Relaxed structures: ZnInGaTe4

In ZnInGaTe4, a fraction x of the Te atoms was replaced by S. Every composition used one cell of 7 atoms with 4 of these sites, and the atoms and the lattice relaxed.

ZnInGaTe4 (I-4), relaxed in HSE06 (our DFT code):
{"group": "I-4", "cell": {"a": 6.07, "c": 12.347}, "sites": [["Ga", "2b", 0, 0, 0.5], ["In", "2d", 0, 0.5, 0.75], ["Te", "8g", 0.2221, 0.2717, 0.373], ["Zn", "2a", 0, 0, 0]]}

ZnInGaTe4 (I-4), relaxed in SOGGA (VASP):
{"group": "I-4", "cell": {"a": 5.948, "c": 12.057}, "sites": [["Ga", "2b", 0, 0, 0.5], ["In", "2d", 0, 0.5, 0.75], ["Te", "8g", 0.2145, 0.2834, 0.37], ["Zn", "2a", 0, 0, 0]]}

ZnInGaTe4 (I-4), relaxed in r2SCAN+D3(BJ) (our DFT code):
{"group": "I-4", "cell": {"a": 6.017, "c": 12.236}, "sites": [["Ga", "2b", 0, 0, 0.5], ["In", "2d", 0, 0.5, 0.75], ["Te", "8g", 0.2203, 0.2759, 0.3725], ["Zn", "2a", 0, 0, 0]]}

ZnInGaTe3S (P1), relaxed in PBEsol (our DFT code):
7
Lattice="-2.8605 2.9617 5.9528 2.924 -2.8299 5.9193 2.9038 2.8733 -5.8879" pbc="T T T"
Te 1.668 1.263 -1.488
Zn 5.728 0.129 0.105
Te 1.343 4.209 1.647
In 3.02 0.148 2.91
Te 1.296 1.719 4.427
Ga 0.118 -0.017 5.996
S 1.551 -1.277 7.324

ZnInGaTe3S (P1), relaxed in r2SCAN (our DFT code):
7
Lattice="-2.8932 2.9894 6.0371 2.9598 -2.8594 6.0058 2.945 2.9112 -5.9729" pbc="T T T"
Te 1.662 1.323 -1.483
Zn 5.806 0.139 0.104
Ga 3.064 2.889 0.109
Te 1.41 4.288 1.642
In 3.06 0.154 2.949
Te 1.348 1.696 4.525
S 1.525 -1.321 7.403

ZnInGaTe3S (P1), relaxed in r2SCAN+D3(BJ) (our DFT code):
7
Lattice="-2.885 2.9628 5.9791 2.9322 -2.8544 5.949 2.9273 2.8968 -5.9258" pbc="T T T"
Te 1.655 1.294 -1.488
Zn 5.758 0.132 0.097
Ga 3.038 2.861 0.099
Te 1.375 4.242 1.621
In 3.037 0.147 2.917
Te 1.311 1.682 4.462
S 1.526 -1.306 7.351

ZnInGaTe2S2 (P1), relaxed in PBEsol (our DFT code):
7
Lattice="-2.7038 2.7381 5.779 2.7628 -3.003 5.9389 2.7132 3.0126 -5.9095" pbc="T T T"
Te 1.597 1.28 -1.609
S 1.262 4.241 1.262
In 2.597 -0.069 2.944
S 1.25 1.37 4.495
Zn 2.772 2.605 5.765
Ga 0.018 0.001 5.894
Te 1.603 -1.379 7.476

ZnInGaTe2S2 (P1), relaxed in SOGGA (VASP):
7
Lattice="-2.6859 2.7369 5.7434 2.7444 -2.9813 5.8925 2.6953 2.991 -5.8633" pbc="T T T"
Te 1.599 1.269 -1.6
S 1.243 4.211 1.273
In 2.574 -0.063 2.923
S 1.23 1.386 4.453
Zn 2.755 2.599 5.728
Ga 0.018 0.017 5.854
Te 1.605 -1.358 7.427

ZnInGaTe2S2 (P1), relaxed in r2SCAN+D3(BJ) (our DFT code):
7
Lattice="-2.7179 2.7622 5.8094 2.7746 -3.0039 5.9567 2.7274 3.0136 -5.9284" pbc="T T T"
Te 1.587 1.313 -1.593
S 1.297 4.27 1.263
In 2.601 -0.064 2.955
S 1.273 1.365 4.525
Zn 2.783 2.627 5.796
Ga 0.021 0.017 5.917
Te 1.584 -1.39 7.488

ZnInGaTeS3 (P1), relaxed in HSE06 (our DFT code):
7
Lattice="-2.6348 2.6298 5.6411 2.8637 -2.7958 5.8359 2.7215 2.8824 -5.7231" pbc="T T T"
Te 1.628 1.222 -1.561
S 1.445 4.106 1.356
In 2.777 0.064 2.866
S 1.439 1.372 4.493
Ga 0.151 -0.036 5.781
Zn 2.903 2.676 5.821
S 1.473 -1.336 7.171

ZnInGaTeS3 (P1), relaxed in PBEsol (our DFT code):
7
Lattice="-2.5971 2.5938 5.5817 2.8236 -2.7621 5.7769 2.6743 2.8392 -5.6649" pbc="T T T"
Te 1.63 1.151 -1.574
S 1.363 4.014 1.36
In 2.735 0.057 2.84
S 1.387 1.4 4.431
Ga 0.144 -0.041 5.719
Zn 2.86 2.634 5.765
S 1.503 -1.29 7.115

ZnInGaTeS3 (P1), relaxed in r2SCAN (our DFT code):
7
Lattice="-2.631 2.6307 5.6461 2.8451 -2.7831 5.8279 2.7092 2.8613 -5.7217" pbc="T T T"
Te 1.619 1.204 -1.557
S 1.413 4.077 1.357
In 2.754 0.067 2.86
S 1.419 1.385 4.49
Ga 0.145 -0.028 5.78
Zn 2.875 2.666 5.822
S 1.482 -1.32 7.163

ZnInGaTeS3 (P1), relaxed in r2SCAN+D3(BJ) (our DFT code):
7
Lattice="-2.623 2.6238 5.6083 2.8228 -2.7614 5.7757 2.6932 2.8316 -5.6766" pbc="T T T"
Te 1.615 1.183 -1.554
S 1.384 4.031 1.36
In 2.729 0.069 2.836
S 1.389 1.396 4.44
Ga 0.139 -0.021 5.735
Zn 2.846 2.65 5.779
S 1.484 -1.294 7.113

ZnInGaS4 (I-4), relaxed in HSE06 (our DFT code):
{"group": "I-4", "cell": {"a": 5.354, "c": 11.099}, "sites": [["Ga", "2b", 0, 0, 0.5], ["In", "2d", 0, 0.5, 0.75], ["S", "8g", 0.2278, 0.2607, 0.3782], ["Zn", "2a", 0, 0, 0]]}

ZnInGaS4 (I-4), relaxed in PBEsol (our DFT code):
{"group": "I-4", "cell": {"a": 5.275, "c": 10.955}, "sites": [["Ga", "2b", 0, 0, 0.5], ["In", "2d", 0, 0.5, 0.75], ["S", "8g", 0.2218, 0.2706, 0.3761], ["Zn", "2a", 0, 0, 0]]}

ZnInGaS4 (I-4), relaxed in r2SCAN (our DFT code):
{"group": "I-4", "cell": {"a": 5.325, "c": 11.071}, "sites": [["Ga", "2b", 0, 0, 0.5], ["In", "2d", 0, 0.5, 0.75], ["S", "8g", 0.2261, 0.2642, 0.3781], ["Zn", "2a", 0, 0, 0]]}

ZnInGaS4 (I-4), relaxed in SOGGA (VASP):
{"group": "I-4", "cell": {"a": 5.248, "c": 10.882}, "sites": [["Ga", "2b", 0, 0, 0.5], ["In", "2d", 0, 0.5, 0.75], ["S", "8g", 0.2199, 0.2722, 0.3754], ["Zn", "2a", 0, 0, 0]]}

ZnInGaS4 (I-4), relaxed in r2SCAN+D3(BJ) (our DFT code):
{"group": "I-4", "cell": {"a": 5.291, "c": 10.981}, "sites": [["Ga", "2b", 0, 0, 0.5], ["In", "2d", 0, 0.5, 0.75], ["S", "8g", 0.2237, 0.267, 0.377], ["Zn", "2a", 0, 0, 0]]}
